Relaxed point defects in DyMn2O5 (Pbam)

Each is one defect in a periodic cell, named by the atoms that it adds and removes. Nearby atoms may have rearranged, and its site needn't be the most stable one. Unless it was free, the lattice is the bulk crystal's, which may come from another functional.

One interstitial O atom (Dy16Mn32O81, net moment 2 μB), relaxed in r2SCAN+U with the lattice free:
129
Lattice="-7.2719 -0.016 -5.6707 7.2719 0.016 -5.6708 -0.0365 -16.9847 17.0123" pbc="T T T"
O -1.08 -0.436 -8.512
O 0.854 -1.743 -7.094
Dy -1.041 -2.807 -5.819
Dy -4.634 -1.463 -5.672
Dy 2.638 -1.447 -5.681
O -1.156 -0.493 -5.713
O 6.117 -0.477 -5.639
O -2.876 -2.509 -4.317
O 4.204 -2.472 -4.339
O -6.417 -1.758 -4.258
O 0.751 -1.77 -4.326
Mn 3.568 -4.251 -4.227
O -0.068 -4.238 -4.156
Mn 0.009 -0.03 -4.234
Mn -0.683 -5.515 -2.841
O -2.577 -4.81 -2.841
O 4.725 -4.785 -2.841
O 2.452 -3.756 -2.841
O -4.787 -3.634 -2.841
Mn -6.617 -3.002 -2.841
Mn 0.564 -2.968 -2.841
O 6.225 -2.532 -2.843
Mn -2.982 -1.299 -2.841
Mn 4.245 -1.281 -2.841
O -1.074 -0.599 -2.841
Mn -0.029 -8.501 -1.451
Mn 3.568 -4.251 -1.455
O -0.068 -4.238 -1.525
O -0.797 -6.75 -1.386
O -4.414 -6.008 -1.378
O 2.863 -6.02 -1.379
Mn -3.668 -4.247 -1.434
O -2.876 -2.509 -1.364
O 0.751 -1.77 -1.355
Mn 0.009 -0.03 -1.447
O 4.205 -2.472 -1.343
O -1.209 -8.98 -0.007
O 1.154 -8.028 -0.006
Dy -2.66 -7.05 -0.006
Dy 4.612 -7.034 -0.005
Dy -6.286 -5.736 0.026
Dy 0.986 -5.72 -0.037
O -2.491 -4.719 0.01
O 4.781 -4.703 -0.021
O -4.865 -3.806 -0.007
O 2.407 -3.79 -0.003
Dy -1.041 -2.807 0.138
O 0.743 -10.249 1.369
Mn -0.029 -8.501 1.437
O -0.803 -6.756 1.366
O 6.475 -6.734 1.375
O -4.409 -6.036 1.369
O 2.858 -5.992 1.367
Mn 3.603 -4.231 1.424
O -0.016 -12.75 1.53
O -3.655 -8.519 1.527
O 3.611 -8.488 1.53
O 0.126 -4.325 1.535
Mn 0.618 -11.468 2.83
Mn -3.014 -9.793 2.83
Mn 4.251 -9.765 2.83
O -1.114 -9.076 2.83
O 6.158 -9.062 2.83
O -6.187 -7.941 2.83
O 1.079 -7.914 2.83
Mn -4.286 -7.248 2.83
Mn 2.979 -7.204 2.83
Mn -0.623 -5.553 2.83
O -0.017 -12.75 4.13
O -3.655 -8.519 4.133
O 3.611 -8.488 4.13
O 0.125 -4.324 4.126
Mn -0.029 -8.501 4.223
O -2.883 -11.006 4.293
O 4.385 -10.983 4.292
O -6.526 -10.262 4.293
O 0.743 -10.249 4.291
O -0.803 -6.756 4.294
Dy 0.989 -14.19 5.658
O -2.471 -13.225 5.669
O -4.836 -12.273 5.666
O 2.436 -12.257 5.665
Dy -1.017 -11.292 5.666
Dy 6.255 -11.276 5.665
Dy -4.657 -9.962 5.668
Dy 2.615 -9.946 5.663
O -1.209 -8.98 5.667
O 1.154 -8.028 5.666
O -0.754 -15.227 7.029
O -4.424 -14.493 7.042
O 2.86 -14.483 7.035
O -2.886 -10.998 7.039
O 4.389 -10.99 7.037
O 0.746 -10.246 7.038
Mn 0.016 -16.966 7.107
Mn -3.654 -12.746 7.11
Mn 3.619 -12.734 7.107
Mn -0.029 -8.501 7.111
O -0.01 -12.74 7.2
O 1.119 -16.38 8.501
Mn -4.291 -15.708 8.501
Mn 3.018 -15.693 8.501
Mn -0.636 -14.015 8.501
Mn 6.621 -14.019 8.501
O -2.541 -13.327 8.501
O 4.728 -13.313 8.501
O -4.741 -12.171 8.501
O 2.532 -12.162 8.501
Mn 0.625 -11.459 8.501
O -3.64 -16.971 9.799
O 3.643 -16.971 9.801
O -0.01 -12.74 9.801
Mn 0.016 -16.966 9.895
Mn -3.654 -12.746 9.892
Mn 3.619 -12.734 9.894
O -0.754 -15.227 9.973
O 6.489 -15.237 9.959
O -4.424 -14.493 9.96
O 2.86 -14.483 9.967
O -6.104 -16.527 11.33
O 1.168 -16.511 11.343
Dy -2.648 -15.539 11.333
Dy 4.624 -15.523 11.339
Dy 0.989 -14.19 11.343
O -2.471 -13.225 11.332
O -0.782 -15.253 12.714
O -3.629 -16.986 12.871
O 3.632 -16.955 12.874
O 1.092 -16.453 14.172
